Relaxed surfaces of InFeO3 (Pnma)

Miller indices refer to the conventional cell with roughly a = 5.4 Å, b = 7.7 Å, c = 5.2 Å. A slab's termination, or an adsorbate's site, needn't be the most stable one. Unless it was free, the lattice is the bulk crystal's, which may come from another functional.

A (121) slab (16 Fe, 16 In and 48 O atoms), relaxed in r2SCAN with the first 32 atoms held:
80
Lattice="7.4705 0 0 -0.3338 10.7497 0 0 0 24.7126" pbc="T T F"
O 0.075 4.172 10.339
In 0.006 1.808 10.783
In 3.576 1.688 10.908
O -0.075 8.97 10.936
Fe 1.951 4.273 11.013
Fe 5.686 4.273 11.013
Fe 1.784 9.648 11.013
Fe 5.519 9.648 11.013
In 0.327 6.859 11.119
O 3.643 10.326 11.091
In 3.897 6.739 11.244
O 3.827 4.375 11.688
O 5.911 6.165 11.838
O 1.619 2.581 11.988
O 2.283 7.97 11.973
O 6.562 0.469 12.171
O 1.242 5.487 12.541
O 6.185 3.375 12.725
O 5.188 8.736 12.74
O 1.559 10.541 12.874
O 3.977 1.581 13.024
In 3.574 9.967 13.469
O 3.827 6.379 13.622
In 7.144 9.847 13.593
Fe 2.118 1.683 13.699
Fe 5.853 1.683 13.699
Fe 1.951 7.057 13.699
Fe 5.686 7.057 13.699
In 4.229 4.268 13.805
O 0.075 7.735 13.776
In 0.328 4.148 13.929
O 0.259 1.784 14.374
O 0.934 10.625 7.293
O 5.341 3.325 7.425
O 5.521 8.624 7.439
O 1.495 4.991 7.56
O 3.653 6.507 7.7
In 3.617 4.379 8.107
O 3.85 0.868 8.182
In 7.172 4.219 8.229
Fe 1.866 1.231 8.304
Fe 5.604 1.665 8.405
Fe 1.888 6.751 8.367
Fe 5.373 7.005 8.434
In -0.118 9.294 8.418
In 3.907 9.572 8.443
O 0.074 2.113 8.487
O -0.086 7.046 8.795
O 2.067 8.674 8.988
O 5.294 5.228 9.3
O 5.818 10.617 9.295
O 2.673 3.062 9.455
O 4.785 8.099 9.94
O 1.674 0.562 10.115
O 2.223 5.992 10.108
O 5.438 2.419 10.223
O 2.367 3.537 14.489
O 6.13 5.394 14.598
O 5.247 10.714 14.604
O 2.685 8.606 14.773
O 5.131 2.893 15.257
O 2.51 0.728 15.413
O 1.652 6.088 15.417
O 5.403 8.032 15.725
O 0.086 9.66 15.917
O 0.26 3.843 16.225
Fe 2.2 4.291 16.308
In 3.564 7.133 16.27
In 0.118 7.412 16.294
Fe 2.098 9.701 16.279
Fe 5.582 9.954 16.346
Fe 5.938 4.725 16.409
In 0.632 1.736 16.483
O 3.955 5.088 16.531
In 4.188 1.577 16.605
O 3.818 10.198 17.013
O 6.309 0.964 17.153
O 2.464 2.631 17.287
O 1.95 8.081 17.274
O 6.537 6.08 17.419

A (021) slab (16 Fe, 16 In and 48 O atoms), relaxed in r2SCAN:
80
Lattice="5.3992 0 0 0 12.903 0 0 0 27.4611" pbc="T T F"
O 5.238 0.81 7.237
O 1.343 10.474 7.865
O 4.145 10.182 7.988
In 5.296 11.932 8.152
Fe 0.02 2.186 8.374
O 1.594 7.763 8.434
Fe 0.173 9.006 8.375
O 4.855 3.966 8.741
O 2.307 5.183 8.72
In 0.37 5.816 8.694
O 4.458 7.386 8.716
O 1.615 2.025 9.418
In 2.638 10.118 9.438
Fe 2.829 6.928 9.531
O 4.202 1.591 9.758
In 3.01 3.643 9.907
O 1.01 12.392 10.021
Fe 2.672 0.477 10.128
O 0.413 9.637 10.289
O 3.731 11.785 10.255
O 0.891 6.339 10.901
O 3.062 8.581 10.873
O 3.681 5.775 11.057
In 0.279 1.709 11.341
Fe 0.039 11.318 11.275
In 5.081 8.038 11.434
O 1.487 3.665 11.602
Fe 5.285 4.845 11.738
O 4.227 3.247 11.849
O 2.344 1.071 11.963
O 1.61 10.868 12.477
O 5.057 0.141 12.589
In 2.328 6.195 12.648
O 4.331 10.393 12.71
Fe 2.705 9.278 12.863
Fe 2.649 2.817 12.975
O 1.125 8.042 13.066
In 3.07 12.32 13.126
O 3.811 7.645 13.295
O 0.284 5.44 13.505
O 2.984 4.599 13.956
O 1.112 2.394 14.166
In 0.37 10.622 14.335
O 3.825 1.997 14.395
Fe 5.348 7.222 14.486
Fe 0.005 0.761 14.598
In 5.028 3.844 14.813
O 1.631 12.55 14.751
O 2.358 9.898 14.872
O 4.309 12.074 14.984
O 5.044 8.968 15.498
O 1.527 6.793 15.612
Fe 2.586 5.194 15.723
O 4.187 6.375 15.859
In 2.382 2.001 16.027
In 2.979 8.33 16.12
Fe 2.738 11.624 16.186
O 0.982 4.265 16.404
O 0.362 1.458 16.588
O 3.591 3.701 16.56
O 3.112 0.402 17.172
O 1.031 11.158 17.206
Fe 5.371 9.562 17.333
O 3.709 10.55 17.44
In 0.31 6.396 17.554
O 1.502 8.448 17.703
Fe 0.13 3.111 17.93
O 4.314 8.014 18.043
In 5.337 12.825 18.023
O 1.758 2.653 18.745
O 5.007 4.856 18.741
O 2.155 6.073 18.72
In 3.07 4.224 18.767
O 4.294 2.276 19.027
Fe 2.873 1.033 19.086
Fe 2.719 7.854 19.087
In 2.596 11.01 19.309
O 1.445 12.76 19.473
O 4.043 12.469 19.596
O 2.539 9.229 20.224

A (120) slab (16 Fe, 16 In and 48 O atoms), relaxed in r2SCAN with the first 32 atoms held:
80
Lattice="5.1631 0 0 0 13.2839 0 0 0 26.3792" pbc="T T F"
Fe 0 4.33 10.831
Fe 0 10.972 10.831
O 3.257 1.281 11.026
In 5.044 7.926 11.028
O 1.585 12.147 11.006
O 4.166 5.981 11.348
O 1.585 4.874 11.887
In 2.462 2.929 12.207
O 0.676 9.574 12.209
O 4.166 11.992 12.228
Fe 2.582 6.525 12.403
Fe 2.582 13.167 12.403
O 0.997 1.057 12.579
O 4.487 3.476 12.598
In 2.701 10.12 12.6
O 3.578 8.176 12.92
O 0.997 7.068 13.459
O 3.578 0.903 13.801
In 0.12 5.124 13.779
O 1.906 11.768 13.781
Fe 0 2.077 13.976
Fe 0 8.719 13.976
O 1.585 3.252 14.151
O 3.257 5.67 14.171
In 5.044 12.314 14.172
O 4.166 10.37 14.492
O 1.585 9.263 15.031
O 0.676 0.679 15.353
O 4.166 3.097 15.373
In 2.462 7.318 15.351
Fe 2.582 4.272 15.548
Fe 2.582 10.914 15.548
O 0.803 11.782 7.141
O 3.943 5.353 7.377
O 1.707 2.995 7.547
O 1.115 8.087 7.521
In 0.087 9.902 7.559
In 4.966 3.565 7.878
Fe 0.05 6.621 7.878
O 3.241 10.117 7.921
Fe 5.152 13.282 7.87
O 4.159 1.566 8.02
O 1.525 0.476 8.848
Fe 2.49 2.168 8.983
O 4.006 7.53 9.049
In 2.396 11.802 8.997
O 0.793 5.312 9.077
Fe 2.539 8.8 9.217
In 2.806 5.68 9.383
O 1.028 10.022 9.466
O 4.408 12.371 9.45
O 3.648 3.77 9.689
O 1.027 2.724 10.34
O 1.868 7.412 10.553
In 0.102 0.799 10.685
O 3.618 9.729 10.657
In 2.683 1.162 15.694
O 1.037 5.515 15.722
O 4.449 7.832 15.826
O 3.608 12.52 16.04
O 1.066 11.474 16.691
O 1.826 2.873 16.929
O 3.61 5.221 16.914
In 0.224 9.564 16.995
Fe 5.12 6.444 17.162
O 1.425 7.714 17.33
O 3.375 9.932 17.302
In 4.978 3.441 17.382
Fe 5.071 13.076 17.396
O 4.106 1.484 17.531
O 1.577 0.394 18.359
Fe 2.57 1.962 18.509
O 0.659 5.127 18.459
Fe 2.631 8.623 18.501
In 2.384 11.679 18.501
In 2.669 5.342 18.82
O 4.288 12.248 18.832
O 3.697 7.157 18.858
O 1.362 9.891 19.003
O 3.384 3.462 19.238

A (011) slab (12 Fe, 12 In and 36 O atoms), relaxed in r2SCAN:
60
Lattice="5.3992 0 0 0 9.3014 0 0 0 28.2471" pbc="T T F"
O 5.214 3.311 7.283
Fe 0.196 4.906 8.055
O 5.054 6.704 8.134
O 1.022 0.227 8.714
In 5.286 1.923 8.72
O 2.004 4.893 8.677
In 3.122 6.672 9.024
O 3.651 8.766 9.139
Fe 0.028 8.154 9.51
O 4.525 4.555 9.631
Fe 2.805 3.743 10.016
O 1.259 2.562 10.299
In 2.381 0.497 10.448
O 3.876 2.083 10.374
O 1.532 7.123 10.379
O 4.286 6.959 11.015
In 0.293 5.395 11.173
O 0.369 0.216 11.332
O 2.365 4.799 11.581
Fe 0.019 2.123 11.812
Fe 2.655 6.828 12.093
O 2.954 8.791 12.394
O 4.992 4.004 12.562
In 5.053 8.363 12.905
O 1.586 2.104 13.089
O 0.899 6.613 13.055
In 2.994 3.716 13.34
O 4.28 1.629 13.434
O 3.632 6.343 13.728
Fe 2.624 0.661 13.926
Fe 5.324 5.397 14.321
O 0.932 9.016 14.519
O 1.58 4.429 14.813
In 0.294 2.342 14.907
O 4.286 3.954 15.158
O 3.598 8.747 15.192
In 2.354 6.996 15.342
O 2.292 2.054 15.685
O 0.254 6.568 15.853
Fe 5.355 8.531 16.154
Fe 2.718 3.935 16.435
O 5.064 1.259 16.666
O 3.069 5.842 16.915
In 2.992 0.663 17.074
O 1.587 8.4 17.232
In 5.08 5.561 17.799
O 3.959 3.496 17.948
O 1.176 3.975 17.873
O 4.231 8.236 17.868
Fe 0.106 2.315 18.231
O 1.825 1.503 18.616
Fe 2.727 7.205 18.737
O 0.952 6.594 19.108
In 0.423 8.687 19.223
In 2.586 4.135 19.527
O 3.721 5.831 19.533
O 4.703 1.165 19.57
O 2.354 8.656 20.113
Fe 2.895 1.152 20.192
O 2.514 2.747 20.964
